Relaxed point defects in SnS2 (P-3m1)

Each is one defect in a periodic cell, named by the atoms that it adds and removes. Nearby atoms may have rearranged, and its site needn't be the most stable one. Unless it was free, the lattice is the bulk crystal's, which may come from another functional.

Br in place of one S atom (BrS35Sn18, charge +1), relaxed in r2SCAN+rVV10:
54
Lattice="10.9821 0 0 5.491 9.5108 0 0 0 11.9299" pbc="T T T"
Sn 10.988 6.355 0.012
Sn 9.166 9.51 0.008
Sn 12.807 9.509 0.005
S 3.647 2.138 1.435
S 7.328 2.135 1.437
S 5.487 5.284 1.422
S 9.137 5.263 1.447
S 12.826 5.262 1.44
S 7.296 8.456 1.447
S 14.663 8.451 1.44
S 10.98 8.455 1.484
Br 10.973 2.107 1.694
S 1.847 1.063 4.521
S 5.504 1.064 4.515
S 9.158 1.062 4.523
S 3.671 4.235 4.51
S 7.336 4.234 4.511
S 10.993 4.24 4.52
S 5.502 7.409 4.511
S 9.165 7.406 4.509
S 12.825 7.408 4.51
Sn 0.004 0 5.983
Sn 3.665 0.001 5.98
Sn 7.324 0.001 5.983
Sn 1.836 3.174 5.981
Sn 5.495 3.173 5.973
Sn 9.153 3.173 5.983
Sn 3.663 6.344 5.972
Sn 7.326 6.343 5.97
Sn 10.987 6.346 5.977
S 3.657 2.109 7.442
S 7.314 2.109 7.444
S 10.979 2.111 7.44
S 5.486 5.282 7.431
S 9.149 5.284 7.439
S 12.806 5.282 7.442
S 7.319 8.448 7.442
S 14.638 8.449 7.444
S 10.976 8.45 7.44
S 3.703 4.256 10.383
S 7.306 4.263 10.39
S 5.509 7.37 10.39
S 1.812 1.083 10.489
S 5.504 1.059 10.456
S 9.197 1.087 10.491
S 10.992 4.203 10.49
S 9.173 7.41 10.462
S 12.817 7.411 10.457
Sn 1.938 3.236 11.83
Sn 9.06 3.234 11.842
Sn 5.497 9.404 11.842
Sn 5.498 3.178 11.89
Sn 3.667 6.347 11.893
Sn 7.329 6.349 11.904

Br in place of one S atom (BrS35Sn18, charge -1), loosely relaxed in r2SCAN+rVV10:
54
Lattice="10.9821 0 0 5.491 9.5108 0 0 0 11.9299" pbc="T T T"
Sn 10.981 6.341 -0.001
Sn 14.63 6.34 0.014
Sn 12.785 9.498 0.02
S 3.62 2.14 1.417
S 7.332 8.452 1.428
S 7.195 2.043 1.512
S 12.821 5.244 1.456
S 5.462 5.264 1.465
S 9.156 5.421 1.509
S 10.951 8.445 1.458
S 14.622 8.431 1.473
Br 11.108 2.056 1.772
S 5.485 1.061 4.539
S 9.166 1.063 4.538
S 3.659 4.217 4.517
S 7.343 4.23 4.527
S 10.994 4.244 4.549
S 5.523 7.417 4.51
S 12.798 7.414 4.515
S 1.855 1.057 4.565
S 9.154 7.415 4.555
Sn 1.84 3.168 6.012
Sn 5.497 3.167 5.988
Sn 9.157 3.172 6.003
Sn 3.67 6.343 5.958
Sn 7.327 6.339 5.993
Sn 10.988 6.344 6.013
Sn 5.503 9.504 6.002
Sn 9.163 9.507 6.044
Sn 12.814 9.506 5.996
S 5.499 5.272 7.439
S 14.656 8.439 7.449
S 3.669 2.118 7.484
S 7.33 2.1 7.457
S 10.972 2.103 7.463
S 9.147 5.274 7.47
S 12.832 5.277 7.459
S 7.312 8.433 7.483
S 10.997 8.438 7.492
S 1.815 1.1 10.446
S 5.496 1.07 10.447
S 3.723 4.271 10.406
S 7.241 4.257 10.424
S 11.056 4.27 10.436
S 5.474 7.343 10.424
S 9.164 7.411 10.447
S 9.12 0.982 10.473
S 12.821 7.403 10.474
Sn 1.916 3.247 11.792
Sn 5.47 9.415 11.84
Sn 3.662 0.014 11.898
Sn 5.498 3.162 11.927
Sn 9.069 3.211 11.924
Sn 7.327 6.332 11.928

Br in place of one S atom (BrS35Sn18, atomic moments summing to 0.6 μB), relaxed in r2SCAN+rVV10:
54
Lattice="10.9821 0 0 5.491 9.5108 0 0 0 11.9299" pbc="T T T"
S 3.666 2.14 1.432
S 7.292 2.112 1.449
S 5.472 5.273 1.427
S 12.838 5.265 1.433
S 14.629 8.429 1.447
S 9.154 5.287 1.456
S 7.327 8.445 1.456
S 10.994 8.458 1.468
Br 11 2.123 1.718
S 1.851 1.065 4.528
S 5.494 1.065 4.519
S 9.156 1.063 4.52
S 3.66 4.236 4.513
S 7.338 4.232 4.508
S 10.994 4.247 4.53
S 5.502 7.412 4.504
S 9.167 7.41 4.52
S 12.814 7.411 4.513
Sn 0.005 0.001 5.979
Sn 3.666 0.002 5.994
Sn 7.324 0 5.985
Sn 1.835 3.174 5.991
Sn 5.495 3.173 5.973
Sn 9.154 3.173 5.983
Sn 3.663 6.345 5.97
Sn 7.325 6.343 5.966
Sn 10.988 6.347 5.993
S 7.321 2.107 7.443
S 10.976 2.107 7.444
S 5.493 5.279 7.428
S 9.144 5.281 7.442
S 7.316 8.444 7.444
S 14.647 8.446 7.442
S 3.662 2.112 7.451
S 12.814 5.28 7.451
S 10.98 8.452 7.455
S 5.512 1.069 10.447
S 3.723 4.267 10.379
S 7.286 4.255 10.394
S 5.49 7.363 10.401
S 9.167 7.414 10.447
S 12.83 7.42 10.448
S 1.821 1.081 10.46
S 9.156 1.066 10.467
S 10.994 4.216 10.463
Sn 1.939 3.234 11.808
Sn 9.062 3.222 11.846
Sn 5.49 9.415 11.85
Sn 3.671 0.003 11.925
Sn 7.316 0.001 11.927
Sn 5.499 3.174 11.895
Sn 7.334 6.347 11.912
Sn 14.645 6.347 11.897
Sn 10.988 6.354 11.923

Br in place of one S atom (BrS35Sn18, atomic moments summing to 0.7 μB), relaxed in HSE06:
54
Lattice="10.9821 0 0 5.491 9.5108 0 0 0 11.9299" pbc="T T T"
Sn 9.16 9.506 -0.001
Sn 12.807 9.501 0.004
S 3.651 2.136 1.415
S 7.307 2.12 1.428
S 12.825 5.244 1.397
S 5.479 5.274 1.414
S 9.143 5.266 1.406
S 10.978 8.441 1.441
S 14.584 8.406 1.442
S 7.386 8.418 1.452
Br 10.994 2.193 1.703
S 5.506 1.065 4.529
S 9.162 1.076 4.544
S 3.667 4.245 4.532
S 7.34 4.24 4.525
S 5.512 7.416 4.532
S 12.813 7.41 4.545
S 1.845 1.069 4.555
S 10.994 4.253 4.559
S 9.168 7.412 4.551
Sn 3.672 0.01 5.988
Sn 7.325 0.009 5.981
Sn 10.98 0.003 5.984
Sn 1.837 3.181 5.99
Sn 5.498 3.175 5.957
Sn 9.151 3.183 5.987
Sn 7.327 6.342 5.974
Sn 10.984 6.347 6.004
Sn 14.649 6.353 5.969
S 3.666 2.12 7.42
S 7.314 2.115 7.416
S 10.973 2.111 7.423
S 5.485 5.279 7.403
S 9.14 5.282 7.436
S 12.82 5.285 7.43
S 7.317 8.452 7.418
S 10.983 8.458 7.433
S 14.633 8.452 7.423
S 3.723 4.266 10.409
S 7.294 4.266 10.424
S 5.49 7.339 10.41
S 1.884 1.105 10.476
S 5.504 1.059 10.483
S 9.116 1.089 10.484
S 11.005 4.2 10.489
S 9.178 7.405 10.466
S 12.818 7.4 10.466
Sn 1.948 3.222 11.805
Sn 9.06 3.21 11.835
Sn 5.5 3.17 11.908
Sn 10.99 6.343 11.915
Sn 3.666 6.351 11.904
Sn 7.325 6.359 11.911
Sn 5.493 9.412 11.86

Br in place of one S atom (BrS35Sn18, charge -1), loosely relaxed in HSE06:
54
Lattice="10.9821 0 0 5.491 9.5108 0 0 0 11.9299" pbc="T T T"
Sn 7.294 0.011 0.022
Sn 5.509 3.157 0
Sn 9.085 3.198 0.008
Sn 7.34 6.322 0
Sn 10.955 6.346 0.009
Sn 14.635 6.343 0.017
S 3.601 2.144 1.383
S 5.469 5.271 1.446
S 12.816 5.26 1.442
S 7.285 8.459 1.393
S 10.958 8.453 1.441
S 7.124 2.016 1.518
S 9.14 5.514 1.523
S 14.626 8.434 1.463
Br 11.175 1.992 1.765
S 3.674 4.217 4.532
S 7.343 4.23 4.545
S 5.523 7.411 4.531
S 12.811 7.41 4.536
S 1.87 1.049 4.589
S 5.489 1.058 4.561
S 9.166 1.061 4.554
S 11.002 4.239 4.564
S 9.164 7.419 4.571
Sn 1.846 3.171 6.005
Sn 5.497 3.168 5.985
Sn 9.158 3.171 5.996
Sn 3.673 6.339 5.952
Sn 7.331 6.341 5.989
Sn 10.988 6.345 6.004
Sn 5.5 9.502 5.998
Sn 9.168 9.505 6.042
Sn 12.815 9.507 5.99
S 7.321 2.103 7.431
S 10.977 2.106 7.435
S 5.49 5.278 7.411
S 9.15 5.274 7.442
S 12.831 5.288 7.422
S 14.642 8.43 7.416
S 3.665 2.12 7.456
S 7.31 8.437 7.455
S 11.001 8.437 7.462
S 3.732 4.265 10.441
S 7.214 4.273 10.44
S 11.125 4.324 10.44
S 9.14 0.888 10.463
S 1.799 1.086 10.496
S 5.472 1.061 10.458
S 5.501 7.34 10.46
S 9.149 7.421 10.455
S 12.809 7.411 10.523
Sn 1.908 3.259 11.798
Sn 5.449 9.407 11.848
Sn 3.661 0 11.908
